Relaxed structures from a DFT study of an O vacancy in amorphous In-Ga oxide (In:Ga = 2:1)

They can include metastable forms and reference structures, such as a clean host or a free molecule. Learned potentials proposed many of the starting structures, and made any amorphous part.

A periodic cell (Ga24In48O107, charge +2), relaxed in HSE06:
179
Lattice="13.2038 0 0 0 13.2038 0 0 0 13.2038" pbc="T T T"
O 12.032 0.279 0.012
In 4.058 5.553 0.027
O 0.024 5.813 0.063
In 2.41 1.457 0.238
O 8.865 0.594 0.425
In 5.461 2.519 0.391
In 7.717 5.412 0.35
O 8.176 7.562 0.528
O 10.05 5.568 0.578
Ga 4.736 10.835 0.581
O 5.765 4.5 0.748
O 2.931 10.347 0.706
Ga 12.274 1.923 0.927
In 10.245 7.602 0.868
In 12.399 10.158 0.95
O 8.395 3.523 1.093
In 10.43 12.576 1.147
Ga 1.916 11.815 1.224
Ga 2.906 8.608 1.308
O 12.102 8.201 1.362
O 6.216 0.921 1.515
O 3.576 2.657 1.517
In 0.102 6.578 1.927
O 2.625 0.093 2.107
O 3.75 5.366 2.102
In 10.083 4.116 2.258
O 7.068 6.124 2.333
O 7.313 9.514 2.348
O 0.64 11.044 2.271
O 5.01 11.208 2.381
O 11.855 0.506 2.476
O 11.889 2.993 2.494
O 1.509 8.097 2.462
O 11.115 10.921 2.457
O 4.177 8.392 2.634
O 8.856 12.388 2.626
In 8.002 1.048 2.659
Ga 5.576 5.124 2.745
Ga 2.741 3.806 2.792
Ga 7.734 7.743 2.753
In 4.809 13.186 2.779
O 11.734 5.622 2.878
O 9.584 8.011 2.923
In 9.135 10.397 2.982
O 1.408 5.285 3.181
O 1.363 2.588 3.269
O 9.465 2.225 3.421
O 6.467 3.732 3.617
In 3.072 6.825 3.609
In 12.518 12.074 3.664
Ga 2.105 1.008 3.761
Ga 11.13 1.592 3.845
In 5.513 9.635 3.758
In 13.046 4.05 3.994
O 9.335 4.984 4.105
In 0.917 9.283 4.135
O 6.42 0.623 4.157
O 4.889 6.049 4.265
O 3.816 0.786 4.42
O 3.711 3.604 4.38
In 10.631 6.677 4.361
O 7.042 8.095 4.565
In 5.385 2.372 4.819
Ga 7.792 4.358 4.798
O 12.343 7.98 4.849
O 1.001 13.167 4.811
O 11.318 0.004 5.041
O 9.741 10.39 4.986
O 12.716 10.518 4.981
O 6.662 10.963 5.041
O 2.511 10.293 5.057
O 12.068 2.537 5.237
O 1.964 7.649 5.198
O 11.953 5.321 5.5
Ga 5.777 6.952 5.566
O 4.784 8.56 5.645
Ga 11.296 9.379 5.593
Ga 6.865 12.705 5.601
O 8.485 0.322 5.934
In 7.967 9.506 5.895
O 7.407 2.968 5.961
O 9.79 7.896 5.983
O 1.314 4.617 6.131
O 7.236 5.729 6.082
In 0.36 6.584 6.082
In 2.329 12.022 6.233
In 3.36 4.348 6.257
In 12.758 0.728 6.443
Ga 3.151 9.005 6.379
In 10.024 12.177 6.368
O 4.823 2.848 6.838
In 11.171 3.861 6.769
O 4.718 5.817 6.952
Ga 8.327 1.814 7.13
O 11.221 10.23 7.247
O 5.992 13.161 7.214
O 8.497 11.07 7.328
O 3.056 0.44 7.385
In 8.738 6.726 7.428
O 10.083 2.304 7.521
O 3.243 10.563 7.493
O 0.689 12.361 7.519
Ga 4.666 1.167 7.707
O 0.648 1.968 7.675
In 6.234 4.468 7.718
Ga 0.97 3.761 7.837
O 2.606 7.905 7.813
O 7.649 8.53 7.77
O 13.094 7.273 7.926
O 11.306 12.986 7.893
O 9.994 5.155 7.985
O 12.543 4.392 8.255
O 2.64 4.302 8.463
In 9.671 9.646 8.531
O 7.478 3.088 8.582
O 8.322 0.599 8.694
In 12.514 11.252 8.65
In 3.78 6.415 8.764
In 7.196 11.985 8.793
O 7.45 5.849 8.923
In 1.58 0.513 8.967
In 11.755 6.124 9.121
O 10.044 7.667 9.099
Ga 1.175 8.044 9.082
O 5.704 10.496 9.103
Ga 3.873 10.716 9.167
In 10.381 1.163 9.303
Ga 6.751 8.949 9.38
O 4.865 1.713 9.498
O 0.582 9.742 9.578
In 8.857 4.421 9.732
O 5.053 4.867 9.671
O 5.32 7.706 9.663
O 8.227 10.378 9.901
O 3.095 12.341 9.927
O 11.076 10.333 10.006
In 7.107 1.729 10.096
O 1.855 2.086 10.35
In 3.576 3.37 10.287
O 2.442 7.085 10.272
O 0.173 12.417 10.35
O 12.171 1.651 10.479
O 13.006 7.199 10.521
O 9.212 2.551 10.598
Ga 6.35 6.144 10.551
O 6.526 12.938 10.637
O 3.235 9.89 10.687
O 10.358 5.642 10.776
Ga 9.412 7.317 10.832
O 7.64 7.965 10.879
O 10.304 12.953 10.874
O 13.069 4.428 10.999
In 4.484 0.132 11.075
In 12.254 9.02 11.131
Ga 0.305 2.681 11.194
In 1.612 11.112 11.251
Ga 12.056 0.048 11.421
In 9.6 11.071 11.392
O 7.684 5.132 11.469
In 4.056 8.193 11.476
In 1.245 5.957 11.612
O 2.855 4.592 11.868
O 10.407 8.312 12.015
O 4.027 1.879 12.127
O 5.374 6.65 12.085
O 6.939 1.907 12.18
In 11.546 4.882 12.429
O 0.358 9.932 12.445
In 9.066 2.419 12.674
O 7.964 11.024 12.737
In 7.276 9.079 12.775
O 1.915 12.649 12.789
In 7.09 12.939 12.831
O 5.282 9.378 12.86
O 5.031 12.412 12.925
O 10.852 10.985 13.015
O 0.602 2.362 13.078
O 11.045 2.984 13.139
O 2.864 7.397 13.128

A periodic cell (Ga24In48O107, charge +2), relaxed in r2SCAN:
179
Lattice="13.2038 0 0 0 13.2038 0 0 0 13.2038" pbc="T T T"
In 4.046 5.534 0.039
O 12.099 0.316 0.063
O 11.054 2.989 0.073
O 0.002 5.774 0.087
In 2.434 1.45 0.244
O 8.896 0.605 0.43
In 5.5 2.519 0.402
In 7.71 5.385 0.363
O 9.935 5.488 0.438
O 8.196 7.529 0.616
Ga 4.744 10.81 0.587
O 2.932 10.321 0.678
O 5.766 4.509 0.791
In 12.424 10.184 0.948
Ga 12.334 1.959 1.028
In 10.313 7.462 0.996
In 10.466 12.61 1.146
O 8.354 3.445 1.182
Ga 1.947 11.8 1.23
O 12.16 8.227 1.318
Ga 2.892 8.586 1.298
O 6.247 0.894 1.5
O 3.633 2.618 1.547
In 0.074 6.557 1.96
O 2.656 0.077 2.118
O 3.727 5.345 2.122
In 10.099 4.135 2.273
O 7.259 9.538 2.275
O 0.679 11.035 2.307
O 7.12 6.077 2.415
O 11.133 10.966 2.444
O 4.969 11.191 2.391
O 11.905 0.595 2.507
O 1.517 8.072 2.472
In 8.037 1.129 2.631
O 11.964 3.116 2.611
O 11.402 5.919 2.618
O 4.193 8.356 2.601
O 8.881 12.434 2.649
Ga 7.709 7.768 2.699
Ga 2.777 3.779 2.781
Ga 5.587 5.11 2.762
In 4.843 13.181 2.784
O 9.546 8.136 2.957
In 9.116 10.42 2.963
O 1.412 2.537 3.246
O 1.365 5.277 3.197
O 9.502 2.266 3.475
O 6.47 3.703 3.626
In 3.067 6.823 3.619
In 12.536 12.103 3.671
Ga 2.146 0.962 3.774
In 5.486 9.633 3.763
Ga 11.152 1.625 3.903
O 6.45 0.637 4.146
In 0.923 9.312 4.11
In 0.023 3.929 4.166
O 9.372 4.95 4.208
O 4.881 6.02 4.281
O 3.695 3.566 4.399
In 10.571 6.727 4.369
O 3.836 0.721 4.475
O 7.024 8.112 4.539
Ga 7.785 4.357 4.81
O 12.328 8 4.834
O 1.005 13.168 4.824
In 5.392 2.352 4.853
O 11.321 0.009 5.048
O 2.547 10.296 5.031
O 9.754 10.418 4.978
O 12.738 10.547 5.005
O 6.677 10.973 5.018
O 1.955 7.656 5.211
O 12.107 2.502 5.328
O 11.975 5.314 5.365
Ga 5.776 6.955 5.563
O 4.766 8.549 5.64
Ga 11.308 9.414 5.585
Ga 6.883 12.711 5.59
O 8.495 0.341 5.938
In 7.973 9.504 5.887
O 7.387 2.977 5.994
O 9.769 7.928 6.007
O 1.282 4.561 6.093
O 7.223 5.74 6.083
In 0.334 6.595 6.072
In 2.357 12.031 6.226
In 3.353 4.343 6.277
Ga 3.133 8.996 6.38
In 10.026 12.181 6.376
In 12.758 0.706 6.495
In 11.119 3.901 6.711
O 4.815 2.848 6.871
O 4.71 5.824 6.959
Ga 8.331 1.815 7.152
O 6.001 13.162 7.21
O 11.223 10.242 7.251
O 8.491 11.07 7.332
O 3.05 0.455 7.4
In 8.706 6.738 7.443
O 10.091 2.315 7.525
O 3.24 10.555 7.492
O 0.705 12.343 7.532
Ga 4.67 1.155 7.724
O 0.633 1.961 7.747
In 6.232 4.455 7.721
O 2.596 7.903 7.824
O 7.63 8.54 7.788
Ga 0.945 3.752 7.86
O 13.074 7.311 7.916
O 11.309 12.984 7.921
O 9.977 5.172 7.959
O 12.523 4.442 8.185
O 2.617 4.308 8.461
In 9.667 9.641 8.533
O 7.493 3.081 8.599
O 8.34 0.592 8.709
In 12.52 11.239 8.673
In 3.778 6.413 8.777
In 7.194 11.983 8.799
O 7.435 5.846 8.939
In 1.581 0.496 9.007
In 11.742 6.146 9.117
O 10.037 7.667 9.125
Ga 1.168 8.044 9.1
O 5.703 10.491 9.111
Ga 3.875 10.699 9.167
In 10.411 1.181 9.325
Ga 6.762 8.949 9.428
O 4.883 1.691 9.514
O 0.593 9.745 9.605
In 8.857 4.42 9.738
O 5.045 4.853 9.683
O 5.331 7.697 9.687
O 8.216 10.361 9.926
O 3.095 12.327 9.931
O 11.073 10.316 10.018
In 7.125 1.72 10.118
In 3.59 3.354 10.309
O 2.444 7.082 10.288
O 1.879 2.06 10.41
O 0.171 12.413 10.376
O 12.185 1.653 10.541
O 13.008 7.202 10.527
O 9.258 2.561 10.619
Ga 6.356 6.128 10.575
O 3.252 9.874 10.691
O 6.55 12.917 10.668
O 10.357 5.638 10.764
Ga 9.433 7.329 10.88
O 7.647 7.936 10.935
O 10.303 12.971 10.901
O 13.076 4.419 10.977
In 4.494 0.109 11.091
Ga 0.332 2.677 11.243
In 12.246 9.017 11.191
In 1.625 11.095 11.259
In 9.605 11.073 11.4
Ga 12.058 0.031 11.476
O 7.644 5.05 11.479
In 4.075 8.181 11.49
In 1.241 5.968 11.643
O 2.832 4.562 11.892
O 4.06 1.883 12.135
O 5.387 6.628 12.119
O 10.409 8.303 12.094
O 6.97 1.911 12.196
In 11.542 4.846 12.41
O 0.422 9.89 12.472
In 9.087 2.442 12.698
O 8.027 11.026 12.811
O 1.934 12.647 12.796
In 7.32 9.078 12.874
O 5.309 9.367 12.856
O 10.975 11.077 12.939
O 5.031 12.4 12.949
In 7.109 12.93 12.862
O 0.637 2.417 13.14
O 2.837 7.367 13.12

A periodic cell (Ga24In48O107, charge +2), relaxed in HSE06:
179
Lattice="13.2038 0 0 0 13.2038 0 0 0 13.2038" pbc="T T T"
O 12.038 0.278 0.026
In 4.064 5.553 0.041
O 0.03 5.811 0.078
In 2.416 1.456 0.252
O 8.871 0.594 0.439
In 5.467 2.519 0.404
In 7.723 5.411 0.365
O 8.182 7.561 0.543
O 10.055 5.567 0.592
Ga 4.741 10.835 0.594
O 2.936 10.346 0.719
O 5.771 4.499 0.762
Ga 12.279 1.922 0.94
In 10.251 7.601 0.883
In 12.405 10.157 0.964
O 8.4 3.521 1.108
Ga 1.922 11.814 1.238
In 10.436 12.575 1.16
Ga 2.913 8.607 1.323
O 12.108 8.2 1.377
O 6.222 0.921 1.529
O 3.581 2.657 1.53
In 0.108 6.578 1.941
O 2.631 0.092 2.121
O 3.756 5.365 2.116
In 10.088 4.115 2.273
O 7.074 6.122 2.348
O 0.646 11.042 2.285
O 7.319 9.514 2.36
O 5.016 11.207 2.394
O 11.861 0.506 2.489
O 11.895 2.993 2.507
O 1.515 8.095 2.476
O 11.121 10.92 2.471
O 4.184 8.391 2.648
O 8.862 12.388 2.639
In 8.009 1.048 2.672
Ga 2.748 3.806 2.806
Ga 5.582 5.124 2.759
Ga 7.74 7.743 2.766
In 4.816 13.185 2.793
O 11.74 5.622 2.892
O 9.59 8.011 2.937
In 9.14 10.396 2.995
O 1.414 5.285 3.196
O 1.369 2.588 3.284
O 9.471 2.225 3.436
O 6.473 3.732 3.631
In 3.078 6.825 3.623
In 12.524 12.073 3.678
Ga 2.111 1.008 3.775
In 5.52 9.634 3.771
Ga 11.136 1.591 3.858
In 13.051 4.05 4.007
O 9.341 4.984 4.118
In 0.922 9.282 4.148
O 6.427 0.622 4.171
O 4.894 6.048 4.28
O 3.822 0.786 4.432
O 3.717 3.603 4.395
In 10.637 6.677 4.375
O 7.048 8.095 4.579
In 5.392 2.371 4.833
Ga 7.798 4.358 4.811
O 1.007 13.166 4.825
O 12.349 7.98 4.863
O 9.748 10.389 4.999
O 12.723 10.518 4.995
O 11.324 0.003 5.055
O 2.517 10.293 5.07
O 6.669 10.963 5.054
O 1.969 7.648 5.212
O 12.073 2.536 5.251
O 11.958 5.321 5.514
Ga 5.784 6.952 5.579
Ga 11.303 9.379 5.607
Ga 6.872 12.704 5.615
O 4.789 8.559 5.659
O 8.492 0.321 5.948
In 7.974 9.505 5.909
O 7.414 2.967 5.975
O 9.795 7.896 5.997
O 1.319 4.617 6.145
O 7.241 5.728 6.096
In 0.365 6.584 6.096
In 2.333 12.02 6.247
In 3.365 4.348 6.272
Ga 3.156 9.004 6.393
In 10.03 12.176 6.382
In 12.763 0.727 6.457
In 11.176 3.861 6.782
O 4.829 2.847 6.852
O 4.723 5.817 6.967
Ga 8.333 1.813 7.144
O 5.998 13.16 7.228
O 11.227 10.229 7.262
O 8.503 11.069 7.342
O 3.062 0.439 7.399
In 8.744 6.725 7.442
O 10.089 2.303 7.535
O 3.249 10.562 7.507
O 0.694 12.36 7.533
Ga 4.672 1.166 7.721
O 0.654 1.966 7.689
In 6.24 4.468 7.733
O 2.612 7.904 7.828
O 7.655 8.529 7.784
Ga 0.975 3.76 7.851
O 13.1 7.272 7.941
O 11.312 12.985 7.906
O 9.999 5.155 8
O 12.549 4.391 8.268
O 2.645 4.3 8.477
In 9.677 9.645 8.546
O 7.484 3.087 8.596
O 8.327 0.598 8.708
In 12.519 11.251 8.664
In 3.786 6.415 8.778
In 7.202 11.984 8.807
O 7.456 5.848 8.938
In 1.586 0.511 8.981
In 11.761 6.123 9.136
O 10.05 7.666 9.113
Ga 1.181 8.043 9.097
O 5.709 10.496 9.118
Ga 3.879 10.715 9.181
In 10.387 1.163 9.316
Ga 6.758 8.949 9.395
O 4.871 1.712 9.511
O 0.587 9.741 9.592
In 8.863 4.42 9.746
O 5.059 4.866 9.685
O 5.326 7.706 9.677
O 8.233 10.377 9.915
O 3.101 12.341 9.941
O 11.081 10.333 10.02
In 7.113 1.728 10.11
In 3.582 3.369 10.301
O 2.448 7.084 10.287
O 1.86 2.086 10.364
O 0.179 12.416 10.364
O 12.176 1.65 10.493
O 13.013 7.199 10.535
O 9.218 2.55 10.611
Ga 6.356 6.144 10.566
O 3.24 9.889 10.701
O 6.532 12.937 10.651
O 10.364 5.641 10.79
Ga 9.418 7.316 10.847
O 7.646 7.965 10.894
O 10.309 12.953 10.888
O 13.074 4.428 11.013
In 4.489 0.131 11.089
In 12.259 9.019 11.146
Ga 0.31 2.68 11.207
In 1.617 11.111 11.265
Ga 12.061 0.048 11.435
In 9.605 11.07 11.406
O 7.69 5.131 11.483
In 4.062 8.192 11.491
In 1.25 5.956 11.627
O 2.86 4.591 11.882
O 10.413 8.311 12.03
O 4.032 1.878 12.14
O 5.38 6.65 12.099
O 6.944 1.907 12.194
In 11.552 4.882 12.444
O 0.363 9.931 12.459
In 9.072 2.419 12.688
In 7.282 9.078 12.791
O 7.969 11.024 12.751
O 1.922 12.648 12.803
In 7.096 12.938 12.845
O 5.288 9.377 12.874
O 5.037 12.411 12.939
O 10.857 10.984 13.029
O 0.608 2.361 13.092
O 2.87 7.396 13.142
O 11.05 2.982 13.152

A periodic cell (Ga24In48O107, charge +2), relaxed in r2SCAN:
179
Lattice="13.2038 0 0 0 13.2038 0 0 0 13.2038" pbc="T T T"
O 12.08 0.233 0.047
O 11.07 2.942 0.047
In 4.056 5.529 0.01
O 0.003 5.749 0.06
In 2.444 1.415 0.233
O 8.874 0.584 0.416
In 5.495 2.52 0.389
In 7.738 5.402 0.37
O 9.962 5.466 0.425
O 8.168 7.544 0.621
Ga 4.714 10.799 0.565
O 5.797 4.519 0.726
O 2.902 10.3 0.658
In 12.402 10.176 0.95
Ga 12.328 1.899 1.014
In 10.302 7.453 0.963
O 8.363 3.454 1.141
In 10.433 12.568 1.136
Ga 1.926 11.78 1.218
O 12.156 8.207 1.274
Ga 2.891 8.569 1.285
O 6.241 0.884 1.474
O 3.64 2.601 1.532
In 0.071 6.543 1.926
O 2.641 0.06 2.1
O 3.751 5.323 2.093
In 10.111 4.123 2.253
O 7.25 9.542 2.291
O 0.668 11.015 2.307
O 7.128 6.066 2.42
O 4.941 11.179 2.37
O 11.896 0.569 2.486
O 1.508 8.054 2.455
O 11.139 10.953 2.465
In 8.03 1.1 2.621
O 11.963 3.087 2.593
O 11.417 5.896 2.613
O 4.186 8.339 2.591
O 8.87 12.407 2.64
Ga 5.587 5.109 2.748
Ga 7.701 7.769 2.685
Ga 2.777 3.765 2.758
In 4.834 13.168 2.761
O 9.545 8.117 2.937
In 9.122 10.393 2.957
O 1.411 2.522 3.228
O 1.379 5.254 3.158
O 9.498 2.248 3.439
O 6.467 3.69 3.595
In 3.056 6.803 3.596
In 5.474 9.626 3.749
In 12.53 12.084 3.678
Ga 2.14 0.948 3.761
Ga 11.149 1.611 3.879
O 6.445 0.627 4.122
In 0.021 3.922 4.135
In 0.898 9.29 4.098
O 9.377 4.93 4.192
O 4.87 6.009 4.266
In 10.571 6.715 4.35
O 3.837 0.721 4.447
O 3.693 3.56 4.375
O 7.015 8.106 4.535
In 5.387 2.344 4.828
Ga 7.78 4.35 4.785
O 12.319 7.992 4.819
O 0.998 13.155 4.812
O 11.309 0.001 5.039
O 2.528 10.27 5.015
O 9.751 10.405 4.973
O 12.731 10.534 5.028
O 6.651 10.971 5.007
O 1.942 7.631 5.188
O 12.104 2.488 5.307
O 11.986 5.303 5.332
Ga 5.763 6.95 5.546
O 4.747 8.537 5.631
Ga 11.296 9.393 5.598
Ga 6.878 12.706 5.57
O 8.493 0.334 5.919
In 7.958 9.51 5.875
O 7.378 2.966 5.967
O 9.767 7.918 5.991
O 1.278 4.549 6.082
O 7.203 5.727 6.055
In 0.325 6.585 6.07
In 2.322 11.993 6.216
In 3.342 4.332 6.25
Ga 3.105 8.962 6.364
In 10.014 12.158 6.37
In 12.744 0.695 6.487
In 11.126 3.89 6.673
O 4.799 2.838 6.846
O 4.691 5.81 6.944
Ga 8.326 1.807 7.127
O 5.997 13.172 7.186
O 11.187 10.204 7.274
O 8.475 11.06 7.311
O 3.034 0.427 7.37
In 8.675 6.743 7.411
O 10.075 2.333 7.535
O 3.199 10.517 7.483
O 0.676 12.326 7.52
Ga 4.647 1.145 7.696
O 0.615 1.955 7.742
In 6.211 4.443 7.698
O 2.544 7.859 7.797
O 7.6 8.547 7.771
Ga 0.933 3.749 7.856
O 9.958 5.171 7.862
O 13.018 7.353 7.882
O 11.291 12.97 7.914
O 12.518 4.467 8.148
O 2.611 4.296 8.457
O 7.478 3.074 8.574
In 9.635 9.583 8.565
O 8.334 0.594 8.693
In 12.493 11.208 8.672
In 3.748 6.389 8.759
In 7.183 11.996 8.767
O 7.427 5.818 8.899
In 1.568 0.475 8.984
In 11.707 6.173 9.075
Ga 1.132 8.039 9.093
O 5.671 10.522 9.092
O 9.922 7.586 9.177
Ga 3.84 10.692 9.152
In 10.399 1.168 9.313
Ga 6.722 8.992 9.399
O 4.866 1.681 9.486
In 8.913 4.383 9.62
O 5.289 7.704 9.623
O 0.579 9.742 9.596
O 5.066 4.844 9.682
O 8.202 10.427 9.887
O 3.069 12.314 9.908
O 11.046 10.279 10.038
In 7.104 1.715 10.095
In 3.591 3.342 10.295
O 2.439 7.076 10.277
O 1.896 2.018 10.399
O 0.153 12.408 10.35
O 12.175 1.659 10.533
Ga 6.356 6.219 10.503
O 13.016 7.19 10.493
O 9.223 2.562 10.602
O 10.453 5.492 10.676
O 3.237 9.873 10.687
O 6.529 12.931 10.658
Ga 9.257 7.082 10.939
O 7.559 8.061 10.888
O 10.302 12.969 10.903
O 13.136 4.381 10.961
In 4.465 0.095 11.065
Ga 0.357 2.644 11.233
In 12.15 8.934 11.215
In 1.579 11.059 11.238
Ga 12.063 0.037 11.45
O 7.93 5.499 11.423
In 9.562 11.086 11.384
In 4.057 8.172 11.467
In 1.247 5.947 11.621
O 2.842 4.542 11.88
O 4.062 1.866 12.122
O 5.383 6.614 12.064
O 10.342 8.108 12.052
O 6.969 1.963 12.17
In 11.561 4.8 12.369
O 0.335 9.889 12.438
In 9.103 2.411 12.684
In 7.292 9.078 12.831
O 7.957 11.034 12.772
O 1.91 12.617 12.779
In 7.072 12.935 12.843
O 5.272 9.334 12.869
O 4.995 12.393 12.93
O 10.816 10.934 13.009
O 0.631 2.35 13.13
O 2.835 7.348 13.107

A periodic cell (Ga24In48O107, charge +2), relaxed in HSE06:
179
Lattice="13.2038 0 0 0 13.2038 0 0 0 13.2038" pbc="T T T"
O 12.018 0.217 0.011
In 4.077 5.549 0.013
O 0.02 5.804 0.047
In 2.422 1.422 0.239
O 8.854 0.577 0.422
In 5.465 2.521 0.387
In 7.745 5.439 0.371
O 10.061 5.557 0.567
O 8.148 7.598 0.571
Ga 4.715 10.825 0.575
O 5.802 4.508 0.691
O 2.911 10.326 0.701
Ga 12.273 1.87 0.938
In 10.236 7.596 0.859
In 12.387 10.147 0.955
O 8.402 3.532 1.062
In 10.409 12.538 1.141
Ga 1.903 11.795 1.225
Ga 2.91 8.591 1.309
O 12.095 8.188 1.359
O 6.218 0.911 1.502
O 3.59 2.638 1.513
In 0.099 6.566 1.909
O 2.615 0.078 2.101
O 3.777 5.343 2.09
In 10.095 4.104 2.244
O 0.633 11.024 2.28
O 7.074 6.114 2.352
O 7.3 9.527 2.386
O 4.985 11.197 2.376
O 11.852 0.489 2.468
O 11.893 2.973 2.496
O 1.506 8.079 2.457
O 11.12 10.913 2.47
O 4.176 8.374 2.636
O 8.855 12.366 2.627
In 8.003 1.024 2.657
Ga 7.726 7.751 2.745
Ga 2.751 3.789 2.781
Ga 5.58 5.124 2.755
In 4.808 13.177 2.768
O 11.737 5.608 2.865
O 9.581 8.006 2.924
In 9.143 10.374 2.989
O 1.422 5.267 3.158
O 1.37 2.575 3.266
O 9.466 2.211 3.4
O 6.471 3.722 3.604
In 3.064 6.807 3.6
In 12.512 12.057 3.675
Ga 2.104 0.993 3.761
Ga 11.129 1.578 3.838
In 5.502 9.63 3.763
In 13.052 4.038 3.977
O 6.422 0.611 4.146
O 9.344 4.966 4.099
In 0.896 9.264 4.132
O 4.877 6.035 4.273
O 3.82 0.781 4.407
O 3.717 3.591 4.37
In 10.634 6.664 4.351
O 7.036 8.085 4.575
In 5.392 2.362 4.812
Ga 7.795 4.349 4.792
O 12.339 7.969 4.843
O 0.997 13.153 4.81
O 9.741 10.377 4.993
O 12.707 10.505 5.005
O 6.639 10.961 5.048
O 11.31 13.196 5.042
O 2.495 10.269 5.053
O 12.071 2.518 5.233
O 1.955 7.629 5.189
O 11.975 5.304 5.473
Ga 5.77 6.947 5.566
Ga 11.287 9.353 5.614
Ga 6.864 12.699 5.597
O 4.767 8.547 5.65
O 8.489 0.31 5.93
O 7.409 2.949 5.945
In 7.954 9.509 5.894
O 9.795 7.882 5.981
O 1.322 4.608 6.142
O 7.222 5.712 6.076
In 0.358 6.574 6.089
In 3.361 4.341 6.242
In 2.305 11.989 6.234
In 12.751 0.711 6.447
Ga 3.125 8.972 6.377
In 10.018 12.15 6.374
In 11.189 3.845 6.744
O 4.817 2.839 6.83
O 4.707 5.805 6.957
Ga 8.331 1.803 7.119
O 5.993 13.169 7.206
O 11.193 10.186 7.28
O 8.486 11.054 7.322
O 3.046 0.415 7.373
In 8.718 6.727 7.412
O 10.079 2.313 7.542
O 3.207 10.527 7.497
O 0.669 12.341 7.519
Ga 4.65 1.157 7.696
O 0.638 1.958 7.684
In 6.218 4.459 7.721
Ga 0.97 3.752 7.849
O 2.561 7.862 7.803
O 7.623 8.529 7.763
O 9.983 5.146 7.899
O 13.046 7.305 7.906
O 11.295 12.966 7.895
O 12.545 4.406 8.236
O 2.642 4.29 8.48
O 7.475 3.079 8.569
In 9.644 9.585 8.572
O 8.322 0.598 8.69
In 12.494 11.217 8.659
In 3.753 6.388 8.764
In 7.193 11.993 8.777
O 7.456 5.819 8.914
In 1.572 0.489 8.962
In 11.73 6.14 9.094
Ga 1.143 8.032 9.09
O 5.678 10.521 9.093
O 9.94 7.584 9.159
Ga 3.845 10.708 9.164
In 10.38 1.145 9.302
Ga 6.713 8.982 9.361
O 4.858 1.704 9.486
In 8.923 4.379 9.629
O 5.284 7.708 9.616
O 0.566 9.731 9.587
O 5.081 4.859 9.687
O 8.22 10.432 9.882
O 3.076 12.328 9.918
O 11.053 10.295 10.032
In 7.095 1.721 10.086
In 3.583 3.355 10.291
O 2.442 7.076 10.279
O 0.159 12.4 10.342
O 1.872 2.045 10.356
O 12.167 1.641 10.486
Ga 6.359 6.231 10.502
O 13.021 7.183 10.498
O 9.19 2.553 10.595
O 6.513 12.945 10.638
O 10.456 5.499 10.699
O 3.224 9.884 10.693
O 7.558 8.072 10.847
Ga 9.255 7.086 10.9
O 10.299 12.949 10.884
O 13.126 4.385 11.007
In 4.465 0.116 11.063
Ga 0.328 2.641 11.203
In 12.175 8.944 11.156
In 1.572 11.07 11.246
Ga 12.057 0.036 11.416
O 7.95 5.54 11.439
In 9.568 11.077 11.388
In 4.043 8.183 11.469
In 1.254 5.932 11.606
O 2.871 4.573 11.871
O 10.349 8.137 11.987
O 4.033 1.861 12.126
O 5.382 6.642 12.052
O 6.944 1.939 12.168
In 11.563 4.842 12.405
O 0.296 9.904 12.43
In 9.085 2.393 12.672
In 7.255 9.085 12.745
O 7.924 11.034 12.727
O 1.896 12.616 12.784
In 7.065 12.944 12.827
O 5.256 9.355 12.875
O 5.006 12.404 12.921
O 0.602 2.302 13.088
O 11.058 2.948 13.146
O 2.872 7.377 13.13
O 10.758 10.881 13.053
